Relaxed crystal structures

Cs2WO4 (C2), relaxed in r2SCAN+rVV10:
{"group": "C2", "cell": {"a": 11.276, "b": 6.71, "c": 8.479, "beta": 92.04}, "sites": [["Cs", "2a", 0, 0, 0], ["Cs", "2b", 0, 0.0666, 0.5], ["Cs", "4c", 0.1686, 0.5236, 0.8292], ["W", "4c", 0.1654, 0.5266, 0.2989], ["O", "4c", 0.0719, 0.7397, 0.273], ["O", "4c", 0.0934, 0.324, 0.1979], ["O", "4c", 0.3031, 0.5722, 0.2069], ["O", "4c", 0.1892, 0.4601, 0.5001]]}

Tl2WO4 (Fddd), relaxed in r2SCAN+rVV10:
{"group": "Fddd", "origin": 2, "cell": {"a": 7.268, "b": 14.495, "c": 10.668}, "sites": [["Tl", "16g", 0.125, 0.125, 0.4584], ["W", "8a", 0.125, 0.125, 0.125], ["O", "32h", 0.985, 0.0555, 0.225]]}

Tl2WO4 (P-1), relaxed in r2SCAN+rVV10:
{"group": "P-1", "cell": {"a": 6.634, "b": 6.32, "c": 7.865, "alpha": 73.71, "beta": 68.97, "gamma": 109.84}, "sites": [["Tl", "2i", 0.3895, 0.604, 0.2547], ["Tl", "2i", 0.7321, 0.2754, 0.2526], ["W", "2i", 0.0609, 0.9486, 0.246], ["O", "2i", 0.174, 0.8377, 0.0671], ["O", "2i", 0.1541, 0.8621, 0.4294], ["O", "2i", 0.1936, 0.2848, 0.1103], ["O", "2i", 0.731, 0.7996, 0.3693]]}

Tl2WO4 (C2/m), relaxed in r2SCAN+rVV10:
{"group": "C2/m", "cell": {"a": 13.135, "b": 5.994, "c": 7.408, "beta": 114.64}, "sites": [["Tl", "4i", 0.5006, 0, 0.2447], ["Tl", "4i", 0.8296, 0, 0.2476], ["W", "4i", 0.1582, 0, 0.2399], ["O", "4i", 0.0625, 0, 0.3539], ["O", "4i", 0.2987, 0, 0.4237], ["O", "8j", 0.1354, 0.2437, 0.0886]]}

Tl2WO4 (P-1), relaxed in r2SCAN+rVV10:
{"group": "P-1", "cell": {"a": 6.85, "b": 6.127, "c": 7.52, "alpha": 95.12, "beta": 114.78, "gamma": 109.61}, "sites": [["Tl", "2i", -0.0146, 0.5194, 0.2391], ["Tl", "2i", 0.6534, 0.8635, 0.2301], ["W", "2i", 0.3098, 0.1776, 0.2604], ["O", "2i", 0.1461, 0.1542, 0.3967], ["O", "2i", 0.6069, 0.2318, 0.4294], ["O", "2i", 0.3106, 0.4253, 0.1515], ["O", "2i", 0.1936, 0.9028, 0.0732]]}

Tl2WO4 (P-1), relaxed in r2SCAN+rVV10:
{"group": "P-1", "cell": {"a": 5.247, "b": 6.178, "c": 7.435, "alpha": 75.94, "beta": 87.32, "gamma": 89.22}, "sites": [["Tl", "2i", 0.2191, 0.4407, 0.1881], ["Tl", "2i", 0.277, 0.7707, 0.5111], ["W", "2i", 0.2536, 0.0955, 0.8757], ["O", "2i", 0.0724, 0.8203, 0.9878], ["O", "2i", 0.1475, 0.1286, 0.6458], ["O", "2i", 0.3351, 0.3833, 0.8706], ["O", "2i", 0.4289, 0.0231, 0.1593]]}
